Relaxed structures: Fm-3m CaF2(110) on R-3c AlF3(10-14)

3 cells of CaF2(110) on 2 of AlF3(10-14), with [1-1-2] along [20-2-1]; the film is strained by +4.2% and +2.0% in the plane and −2.7% along its normal. The learned potential PET-MAD placed the film on the substrate, for up to three pairs of terminations. DFT then relaxed up to 6 Å on each side of the interface, with the rest of the substrate held and the rest of the film rigid, and the same atoms of each slab alone.

The interface (32 Al, 30 Ca and 156 F atoms), relaxed in r2SCAN+rVV10:
218
Lattice="0 6.9255 0 -9.5902 0 0 0 0 51.2" pbc="T T F"
F -6.472 4.708 6.643
F -1.677 4.708 6.643
F -7.95 1.26 6.664
F -3.155 1.26 6.664
Al -7.239 1.037 8.133
Al -2.444 1.037 8.133
Al -7.151 4.495 8.128
Al -2.356 4.495 8.128
F -6.693 2.757 8.232
F -1.898 2.757 8.232
F -7.683 6.22 8.231
F -2.888 6.22 8.231
F -5.718 0.62 8.992
F -0.922 0.62 8.992
F -8.667 4.078 8.991
F -3.872 4.078 8.991
F -8.187 1.332 9.601
F -3.392 1.332 9.601
F -6.195 4.795 9.591
F -1.4 4.795 9.591
Al -4.818 0.869 10.559
Al -0.022 0.869 10.559
F -5.299 2.608 10.579
F -0.504 2.608 10.579
Al -9.569 4.331 10.557
Al -4.774 4.331 10.557
F -9.09 6.071 10.579
F -4.295 6.071 10.579
F -6.269 0.449 11.524
F -1.473 0.449 11.524
F -8.12 3.911 11.525
F -3.325 3.911 11.525
F -8.658 1.129 12.075
F -3.863 1.129 12.075
F -5.729 4.591 12.073
F -0.934 4.591 12.073
Al -7.193 0.713 13.052
Al -2.398 0.713 13.052
F -6.708 2.445 13.052
F -1.913 2.445 13.052
Al -7.193 4.176 13.052
Al -2.398 4.176 13.052
F -7.677 5.907 13.052
F -2.882 5.907 13.052
F -5.752 0.306 14.048
F -0.957 0.306 14.048
F -8.634 3.769 14.048
F -3.839 3.769 14.048
F -8.149 0.977 14.552
F -3.354 0.977 14.552
F -6.236 4.44 14.552
F -1.441 4.44 14.552
Al -4.795 0.571 15.547
Al 0 0.571 15.547
F -5.28 2.302 15.547
F -0.484 2.302 15.547
Al -4.795 4.033 15.547
Al 0 4.033 15.547
F -9.106 5.765 15.547
F -4.311 5.765 15.547
F -6.236 0.164 16.542
F -1.441 0.164 16.542
F -8.149 3.627 16.542
F -3.354 3.627 16.542
F -8.634 0.835 17.046
F -3.839 0.835 17.046
F -5.752 4.298 17.046
F -0.957 4.298 17.046
Al -7.193 0.428 18.041
Al -2.398 0.428 18.041
F -6.708 2.159 18.041
F -1.913 2.159 18.041
Al -7.193 3.891 18.041
Al -2.398 3.891 18.041
F -7.677 5.622 18.041
F -2.882 5.622 18.041
F -5.752 0.021 19.036
F -0.957 0.021 19.036
F -8.634 3.484 19.036
F -3.839 3.484 19.036
F -8.149 0.692 19.54
F -3.354 0.692 19.54
F -6.236 4.155 19.54
F -1.441 4.155 19.54
Al -4.795 0.285 20.536
Al 0 0.285 20.536
F -5.28 2.017 20.536
F -0.484 2.017 20.536
Al -4.795 3.748 20.536
Al 0 3.748 20.536
F -9.106 5.479 20.536
F -4.311 5.479 20.536
F -3.358 3.332 21.53
F -8.111 3.358 21.502
F -6.257 6.806 21.507
F -1.44 6.798 21.549
F -5.724 4.038 22.048
F -0.984 4.003 22.016
F -8.64 0.547 22.05
F -3.845 0.545 22.052
Al -7.192 0.148 23.038
F -6.663 1.871 23.017
Al -7.15 3.606 23.018
Al -2.43 3.591 23.035
F -2.915 5.327 23.034
Al -2.405 0.133 23.052
F -1.934 1.866 23.062
F -7.659 5.338 23.051
F -8.628 3.18 23.928
F -5.697 6.584 23.928
F -3.852 3.129 24.067
F -0.958 6.724 24.056
F -1.421 3.93 24.47
F -3.363 0.329 24.596
F -8.129 0.519 24.563
F -6.22 3.804 24.575
Al -9.504 3.612 25.389
F -8.971 5.318 25.395
Al -4.828 6.745 25.487
Al -0.01 0.067 25.58
F -5.398 1.566 25.552
F -0.504 1.837 25.623
Al -4.826 3.296 25.619
F -4.211 5.052 25.615
F -6.3 6.242 26.302
F -8.192 3.084 26.451
F -3.41 2.934 26.588
F -1.397 6.578 26.592
F -0.848 4.07 26.822
F -4.136 0.103 27.167
F -8.733 0.374 27.187
F -5.737 3.4 27.18
Ca -2.798 4.969 27.592
Ca -6.432 0.98 27.713
Ca -0.003 2.493 28.083
F -1.928 3.326 28.896
F -7.744 1.92 29.128
F -4.204 4.531 29.31
F -6.96 6.244 29.34
F -2.118 6.236 29.366
F -5.212 1.753 29.513
Ca -6.342 3.942 29.493
F -8.752 4.134 29.476
Ca -2.992 1.5 29.563
Ca -9.331 6.263 29.608
F -0.702 1.344 29.835
Ca -3.09 5.054 31.306
F -8.549 0.42 31.447
F -3.838 0.38 31.367
Ca -6.236 0.488 31.363
Ca -9.429 2.804 31.436
F -7.059 2.812 31.438
F -2.373 2.78 31.413
F -5.541 5.114 31.421
F -0.678 5.081 31.406
F -5.448 1.649 33.269
Ca -3.06 1.631 33.269
F -0.672 1.616 33.269
Ca -6.257 3.94 33.269
F -3.868 3.924 33.269
F -8.645 3.957 33.269
Ca -9.454 6.248 33.269
F -7.065 6.233 33.269
F -2.251 6.265 33.269
F -8.645 0.494 35.136
Ca -6.257 0.477 35.136
F -3.868 0.462 35.136
Ca -9.454 2.786 35.136
F -7.065 2.77 35.136
F -2.251 2.803 35.136
F -5.448 5.111 35.136
Ca -3.06 5.094 35.136
F -0.672 5.079 35.136
F -5.448 1.649 37.003
Ca -3.06 1.631 37.003
F -0.672 1.616 37.003
Ca -6.257 3.94 37.003
F -3.868 3.924 37.003
F -8.645 3.957 37.003
Ca -9.454 6.248 37.003
F -7.065 6.233 37.003
F -2.251 6.265 37.003
F -8.645 0.494 38.869
Ca -6.257 0.477 38.869
F -3.868 0.462 38.869
Ca -9.454 2.786 38.869
F -7.065 2.77 38.869
F -2.251 2.803 38.869
F -5.448 5.111 38.869
Ca -3.06 5.094 38.869
F -0.672 5.079 38.869
F -5.45 1.649 40.746
Ca -3.061 1.632 40.705
F -0.668 1.617 40.746
Ca -6.258 3.94 40.705
F -3.865 3.925 40.746
F -8.647 3.957 40.746
Ca -9.455 6.249 40.705
F -7.062 6.234 40.746
F -2.253 6.266 40.746
F -8.638 0.498 42.577
F -3.872 0.452 42.579
F -7.069 2.76 42.579
F -2.244 2.807 42.577
F -5.441 5.115 42.577
F -0.675 5.069 42.579
Ca -6.256 0.474 42.696
Ca -9.453 2.783 42.696
Ca -3.059 5.091 42.696
Ca -3.059 1.629 44.297
Ca -6.256 3.937 44.297
Ca -9.453 6.246 44.297
F -0.717 1.536 44.479
F -5.401 1.723 44.487
F -3.914 3.844 44.479
F -8.598 4.031 44.487
F -7.111 6.153 44.479
F -2.204 6.34 44.487

The strained slab of Fm-3m CaF2(110) alone (30 Ca and 60 F atoms), relaxed in r2SCAN+rVV10:
90
Lattice="0 6.9255 0 -9.5902 0 0 0 0 30.24" pbc="T T F"
F -3.909 0.378 6.724
F -8.597 0.562 6.723
F -7.105 2.687 6.724
F -2.204 2.871 6.723
F -0.712 4.995 6.724
F -5.4 5.179 6.723
Ca -6.253 0.471 6.889
Ca -9.45 2.779 6.889
Ca -3.056 5.088 6.889
Ca -3.056 1.625 8.5
Ca -6.253 3.933 8.5
Ca -9.45 6.242 8.5
F -5.44 1.648 8.61
F -0.672 1.603 8.61
F -3.869 3.911 8.61
F -8.636 3.957 8.61
F -7.066 6.22 8.61
F -2.243 6.265 8.61
F -8.645 0.488 10.445
F -3.862 0.455 10.445
F -7.058 2.763 10.445
F -2.251 2.797 10.445
F -5.448 5.105 10.445
F -0.665 5.072 10.445
Ca -6.253 0.471 10.483
Ca -9.45 2.78 10.483
Ca -3.057 5.088 10.483
F -5.445 1.643 12.319
Ca -3.057 1.626 12.319
F -0.668 1.61 12.319
Ca -6.254 3.934 12.319
F -3.865 3.919 12.319
F -8.642 3.951 12.319
Ca -9.451 6.243 12.319
F -7.062 6.227 12.319
F -2.248 6.26 12.319
F -8.642 0.488 14.186
Ca -6.254 0.471 14.186
F -3.865 0.456 14.186
Ca -9.451 2.78 14.186
F -7.062 2.764 14.186
F -2.248 2.797 14.186
F -5.445 5.106 14.186
Ca -3.057 5.088 14.186
F -0.668 5.073 14.186
F -5.445 1.643 16.053
Ca -3.057 1.626 16.053
F -0.668 1.61 16.053
Ca -6.254 3.934 16.053
F -3.865 3.919 16.053
F -8.642 3.951 16.053
Ca -9.451 6.243 16.053
F -7.062 6.227 16.053
F -2.248 6.26 16.053
F -8.642 0.488 17.92
Ca -6.254 0.471 17.919
F -3.865 0.456 17.919
Ca -9.451 2.78 17.919
F -7.062 2.764 17.919
F -2.248 2.797 17.92
F -5.445 5.106 17.92
Ca -3.057 5.088 17.919
F -0.668 5.073 17.919
F -5.447 1.643 19.796
Ca -3.058 1.626 19.755
F -0.665 1.611 19.796
Ca -6.255 3.934 19.755
F -3.862 3.919 19.796
F -8.644 3.951 19.796
Ca -9.451 6.243 19.755
F -7.059 6.228 19.796
F -2.25 6.26 19.796
F -3.869 0.446 21.629
F -8.635 0.492 21.627
F -7.065 2.754 21.629
F -2.241 2.801 21.627
F -5.438 5.109 21.627
F -0.672 5.063 21.629
Ca -6.253 0.469 21.746
Ca -9.45 2.777 21.746
Ca -3.056 5.086 21.746
Ca -3.056 1.623 23.347
Ca -6.253 3.932 23.347
Ca -9.45 6.24 23.347
F -0.714 1.53 23.529
F -5.398 1.717 23.537
F -3.911 3.838 23.529
F -8.595 4.026 23.537
F -7.107 6.147 23.529
F -2.201 6.334 23.537

The interface (32 Al, 30 Ca and 156 F atoms), relaxed in r2SCAN+rVV10:
218
Lattice="0 6.9255 0 -9.5902 0 0 0 0 51.84" pbc="T T F"
F -7.52 1.108 6.775
F -2.725 1.108 6.775
F -6.388 4.782 7.012
F -1.593 4.782 7.012
Al -7.21 1 8.386
Al -2.415 1 8.386
Al -7.179 4.502 8.442
Al -2.384 4.502 8.442
F -6.756 2.754 8.506
F -1.961 2.754 8.506
F -7.77 6.205 8.526
F -2.975 6.205 8.526
F -5.715 0.606 9.281
F -0.92 0.606 9.281
F -8.71 4.073 9.28
F -3.915 4.073 9.28
F -8.21 1.327 9.833
F -3.415 1.327 9.833
F -6.23 4.785 9.912
F -1.435 4.785 9.912
Al -4.813 0.862 10.845
Al -0.018 0.862 10.845
F -5.307 2.594 10.864
F -0.512 2.594 10.864
Al -9.578 4.321 10.856
Al -4.783 4.321 10.856
F -9.1 6.06 10.877
F -4.305 6.06 10.877
F -6.276 0.455 11.813
F -1.481 0.455 11.813
F -8.109 3.909 11.814
F -3.314 3.909 11.814
F -8.633 1.135 12.343
F -3.838 1.135 12.343
F -5.738 4.587 12.369
F -0.943 4.587 12.369
Al -7.193 0.713 13.349
Al -2.398 0.713 13.349
F -6.708 2.445 13.349
F -1.913 2.445 13.349
Al -7.193 4.176 13.349
Al -2.398 4.176 13.349
F -7.677 5.907 13.349
F -2.882 5.907 13.349
F -5.752 0.306 14.344
F -0.957 0.306 14.344
F -8.634 3.769 14.344
F -3.839 3.769 14.344
F -8.149 0.977 14.848
F -3.354 0.977 14.848
F -6.236 4.44 14.848
F -1.441 4.44 14.848
Al -4.795 0.571 15.843
Al 0 0.571 15.843
F -5.28 2.302 15.843
F -0.484 2.302 15.843
Al -4.795 4.033 15.843
Al 0 4.033 15.843
F -9.106 5.765 15.843
F -4.311 5.765 15.843
F -6.236 0.164 16.838
F -1.441 0.164 16.838
F -8.149 3.627 16.838
F -3.354 3.627 16.838
F -8.634 0.835 17.342
F -3.839 0.835 17.342
F -5.752 4.298 17.342
F -0.957 4.298 17.342
Al -7.193 0.428 18.338
Al -2.398 0.428 18.338
F -6.708 2.159 18.338
F -1.913 2.159 18.338
Al -7.193 3.891 18.338
Al -2.398 3.891 18.338
F -7.677 5.622 18.338
F -2.882 5.622 18.338
F -5.752 0.021 19.333
F -0.957 0.021 19.333
F -8.634 3.484 19.333
F -3.839 3.484 19.333
F -8.149 0.692 19.837
F -3.354 0.692 19.837
F -6.236 4.155 19.837
F -1.441 4.155 19.837
Al -4.795 0.285 20.832
Al 0 0.285 20.832
F -5.28 2.017 20.832
F -0.484 2.017 20.832
Al -4.795 3.748 20.832
Al 0 3.748 20.832
F -9.106 5.479 20.832
F -4.311 5.479 20.832
F -8.118 3.349 21.805
F -3.359 3.321 21.825
F -6.256 6.799 21.799
F -1.443 6.796 21.837
F -8.637 0.54 22.344
F -3.843 0.538 22.348
F -5.715 4.027 22.349
F -0.978 3.991 22.315
Al -7.189 0.132 23.331
Al -2.4 0.121 23.344
F -6.66 1.855 23.309
Al -7.146 3.592 23.315
Al -2.427 3.575 23.331
F -7.662 5.322 23.348
F -2.905 5.313 23.338
F -1.923 1.852 23.352
F -8.63 3.159 24.217
F -5.685 6.567 24.212
F -0.952 6.706 24.347
F -3.857 3.105 24.35
F -1.417 3.907 24.77
F -3.357 0.314 24.886
F -8.128 0.496 24.855
F -6.212 3.788 24.871
Al -9.495 3.585 25.686
F -8.963 5.292 25.676
F -5.396 1.536 25.846
Al -4.817 6.717 25.775
Al -0.005 0.038 25.874
F -0.504 1.809 25.918
Al -4.821 3.265 25.91
F -4.202 5.022 25.905
F -6.287 6.207 26.586
F -8.174 3.061 26.741
F -3.391 2.903 26.856
F -1.393 6.547 26.881
F -0.82 4.044 27.134
F -4.127 0.063 27.461
F -8.719 0.329 27.479
F -5.724 3.369 27.476
Ca -2.783 4.918 27.882
Ca -6.408 0.926 28.014
Ca -9.57 2.442 28.374
F -1.921 3.252 29.173
F -7.722 1.864 29.425
F -4.181 4.493 29.603
F -6.929 6.187 29.635
F -2.081 6.167 29.661
F -5.182 1.698 29.81
Ca -6.312 3.884 29.791
F -8.722 4.073 29.773
Ca -2.963 1.424 29.856
Ca -9.301 6.202 29.903
F -0.671 1.284 30.125
Ca -3.057 4.982 31.602
F -3.807 0.308 31.661
F -8.517 0.352 31.743
Ca -6.203 0.42 31.662
Ca -9.393 2.733 31.732
F -7.026 2.743 31.735
F -2.343 2.709 31.705
F -5.513 5.045 31.719
F -0.647 5.012 31.702
F -0.64 1.547 33.565
F -5.416 1.58 33.565
Ca -3.029 1.563 33.565
F -8.613 3.888 33.565
Ca -6.225 3.871 33.565
F -3.837 3.856 33.565
Ca -9.422 6.18 33.565
F -7.033 6.164 33.565
F -2.22 6.197 33.565
F -8.613 0.425 35.431
Ca -6.225 0.408 35.431
F -3.837 0.393 35.431
Ca -9.422 2.717 35.431
F -7.033 2.701 35.431
F -2.22 2.734 35.431
F -5.416 5.042 35.431
Ca -3.029 5.025 35.431
F -0.64 5.01 35.431
F -0.64 1.547 37.298
F -5.416 1.58 37.298
Ca -3.029 1.563 37.298
F -8.613 3.888 37.298
Ca -6.225 3.871 37.298
F -3.837 3.856 37.298
Ca -9.422 6.18 37.298
F -7.033 6.164 37.298
F -2.22 6.197 37.298
F -8.613 0.425 39.165
Ca -6.225 0.408 39.165
F -3.837 0.393 39.165
Ca -9.422 2.717 39.165
F -7.033 2.701 39.165
F -2.22 2.734 39.165
F -5.416 5.042 39.165
Ca -3.029 5.025 39.165
F -0.64 5.01 39.165
F -0.636 1.548 41.041
F -5.419 1.58 41.041
Ca -3.029 1.563 41
F -8.615 3.888 41.041
Ca -6.226 3.871 41
F -3.833 3.856 41.041
Ca -9.423 6.18 41
F -7.03 6.165 41.041
F -2.222 6.197 41.041
F -8.606 0.429 42.873
F -3.84 0.383 42.874
F -7.037 2.691 42.874
F -2.213 2.738 42.873
F -5.409 5.046 42.873
F -0.643 5 42.874
Ca -6.224 0.406 42.991
Ca -9.421 2.714 42.991
Ca -3.028 5.023 42.991
Ca -3.028 1.56 44.592
Ca -6.224 3.869 44.592
Ca -9.421 6.177 44.592
F -0.685 1.467 44.774
F -5.369 1.654 44.782
F -3.882 3.775 44.774
F -8.566 3.963 44.782
F -7.079 6.084 44.774
F -2.173 6.271 44.782

The interface (32 Al, 30 Ca and 156 F atoms), relaxed in r2SCAN+rVV10:
218
Lattice="0 6.9255 0 -9.5902 0 0 0 0 53.76" pbc="T T F"
F -7.792 1.222 7.241
F -2.997 1.222 7.241
F -6.761 4.644 7.178
F -1.966 4.644 7.178
Al -7.195 4.487 8.75
Al -2.4 4.487 8.75
Al -7.208 1.036 8.765
Al -2.413 1.036 8.765
F -6.686 2.762 8.882
F -1.89 2.762 8.882
F -7.676 6.228 8.886
F -2.881 6.228 8.886
F -5.689 0.614 9.615
F -0.893 0.614 9.615
F -8.694 4.067 9.616
F -3.899 4.067 9.616
F -8.18 1.339 10.222
F -3.385 1.339 10.222
F -6.201 4.794 10.196
F -1.406 4.794 10.196
Al -4.806 0.865 11.184
Al -0.011 0.865 11.184
F -5.294 2.599 11.214
F -0.499 2.599 11.214
Al -9.583 4.33 11.179
Al -4.788 4.33 11.179
F -9.085 6.067 11.202
F -4.29 6.067 11.202
F -6.263 0.437 12.146
F -1.468 0.437 12.146
F -8.127 3.915 12.154
F -3.332 3.915 12.154
F -8.654 1.125 12.697
F -3.859 1.125 12.697
F -5.745 4.593 12.688
F -0.95 4.593 12.688
Al -7.193 0.713 13.675
Al -2.398 0.713 13.675
F -6.708 2.445 13.675
F -1.913 2.445 13.675
Al -7.193 4.176 13.675
Al -2.398 4.176 13.675
F -7.677 5.907 13.675
F -2.882 5.907 13.675
F -5.752 0.306 14.67
F -0.957 0.306 14.67
F -8.634 3.769 14.67
F -3.839 3.769 14.67
F -8.149 0.977 15.174
F -3.354 0.977 15.174
F -6.236 4.44 15.174
F -1.441 4.44 15.174
Al -4.795 0.571 16.17
Al 0 0.571 16.17
F -5.28 2.302 16.17
F -0.484 2.302 16.17
Al -4.795 4.033 16.17
Al 0 4.033 16.17
F -9.106 5.765 16.17
F -4.311 5.765 16.17
F -6.236 0.164 17.165
F -1.441 0.164 17.165
F -8.149 3.627 17.165
F -3.354 3.627 17.165
F -8.634 0.835 17.669
F -3.839 0.835 17.669
F -5.752 4.298 17.669
F -0.957 4.298 17.669
Al -7.193 0.428 18.664
Al -2.398 0.428 18.664
F -6.708 2.159 18.664
F -1.913 2.159 18.664
Al -7.193 3.891 18.664
Al -2.398 3.891 18.664
F -7.677 5.622 18.664
F -2.882 5.622 18.664
F -5.752 0.021 19.659
F -0.957 0.021 19.659
F -8.634 3.484 19.659
F -3.839 3.484 19.659
F -8.149 0.692 20.163
F -3.354 0.692 20.163
F -6.236 4.155 20.163
F -1.441 4.155 20.163
Al -4.795 0.285 21.158
Al 0 0.285 21.158
F -5.28 2.017 21.158
F -0.484 2.017 21.158
Al -4.795 3.748 21.158
Al 0 3.748 21.158
F -9.106 5.479 21.158
F -4.311 5.479 21.158
F -8.155 3.329 22.14
F -1.441 6.778 22.13
F -3.368 3.334 22.175
F -6.232 6.803 22.162
F -0.953 4.017 22.646
F -3.841 0.533 22.688
F -8.648 0.568 22.67
F -5.784 4.012 22.666
Al -2.349 0.121 23.639
Al -7.199 0.158 23.636
F -1.886 1.846 23.593
F -2.871 5.329 23.631
F -7.696 5.359 23.646
F -6.707 1.88 23.653
Al -7.274 3.601 23.668
Al -2.368 3.587 23.663
F -3.805 3.132 24.687
F -8.683 3.179 24.656
F -0.937 6.585 24.664
F -5.773 6.703 24.694
F -1.451 3.806 25.141
F -8.074 0.411 25.181
F -3.213 0.449 25.213
F -6.322 3.902 25.157
F -4.208 5.208 25.844
Al -4.681 0.011 26.043
F -0.636 1.592 26.082
Al -4.886 3.543 26.053
Al -9.483 6.911 26.11
F -5.123 1.757 26.182
F -9.246 5.161 26.179
Al -0.067 3.362 26.311
F -8.291 2.882 27.197
F -1.209 3.599 27.61
F -9.027 0.117 27.725
F -5.172 3.863 27.656
F -4.869 6.703 27.677
Ca -8.084 0.714 29.721
F -7.346 5.456 29.704
Ca -4.97 5.505 29.737
F -2.575 5.586 29.682
Ca -1.913 3.361 29.768
F -5.871 0.764 29.902
F -0.657 1.453 29.896
F -4.093 3.354 29.873
F -7.535 2.217 31.399
F -0.79 4.334 31.421
Ca -1.735 6.826 31.442
Ca -4.969 2.09 31.503
F -2.599 2.077 31.596
F -5.764 4.389 31.634
Ca -8.064 4.479 31.624
F -8.947 6.657 31.577
F -4.106 6.714 31.574
F -2.448 5.575 33.346
Ca -8.145 1.008 33.406
F -5.778 1.004 33.376
F -0.908 1.018 33.397
F -8.91 3.292 33.445
F -4.098 3.321 33.428
Ca -1.718 3.284 33.403
Ca -4.886 5.587 33.419
F -7.295 5.652 33.437
Ca -4.915 2.144 35.27
F -2.526 2.129 35.27
F -7.303 2.162 35.27
F -5.723 4.437 35.27
Ca -8.111 4.453 35.27
F -0.909 4.47 35.27
F -8.919 6.746 35.27
F -4.106 6.779 35.27
Ca -1.718 6.761 35.27
Ca -8.111 0.99 37.137
F -5.723 0.975 37.137
F -0.909 1.007 37.137
F -8.919 3.283 37.137
F -4.106 3.316 37.137
Ca -1.718 3.299 37.137
F -7.303 5.624 37.137
Ca -4.915 5.607 37.137
F -2.526 5.592 37.137
Ca -4.915 2.144 39.004
F -2.526 2.129 39.004
F -7.303 2.162 39.004
F -5.723 4.437 39.004
Ca -8.111 4.453 39.004
F -0.909 4.47 39.004
F -8.919 6.746 39.004
F -4.106 6.779 39.004
Ca -1.718 6.761 39.004
Ca -8.111 0.99 40.87
F -5.723 0.975 40.87
F -0.909 1.007 40.871
F -8.919 3.283 40.87
F -4.106 3.316 40.871
Ca -1.718 3.299 40.87
F -7.303 5.624 40.871
Ca -4.915 5.607 40.87
F -2.526 5.592 40.87
Ca -4.916 2.145 42.706
F -2.523 2.13 42.747
F -7.305 2.162 42.747
F -5.719 4.438 42.747
Ca -8.112 4.453 42.706
F -0.911 4.47 42.747
F -8.916 6.747 42.747
F -4.108 6.779 42.747
Ca -1.719 6.762 42.706
F -5.726 0.965 44.58
F -0.902 1.011 44.578
F -8.923 3.273 44.58
F -4.099 3.32 44.578
F -7.295 5.628 44.578
F -2.529 5.582 44.58
Ca -8.11 0.987 44.697
Ca -1.717 3.296 44.697
Ca -4.914 5.604 44.697
Ca -4.914 2.142 46.298
Ca -8.111 4.45 46.298
Ca -1.717 6.759 46.298
F -2.571 2.049 46.48
F -7.255 2.236 46.488
F -5.768 4.357 46.48
F -0.862 4.544 46.488
F -8.965 6.666 46.48
F -4.059 6.853 46.488
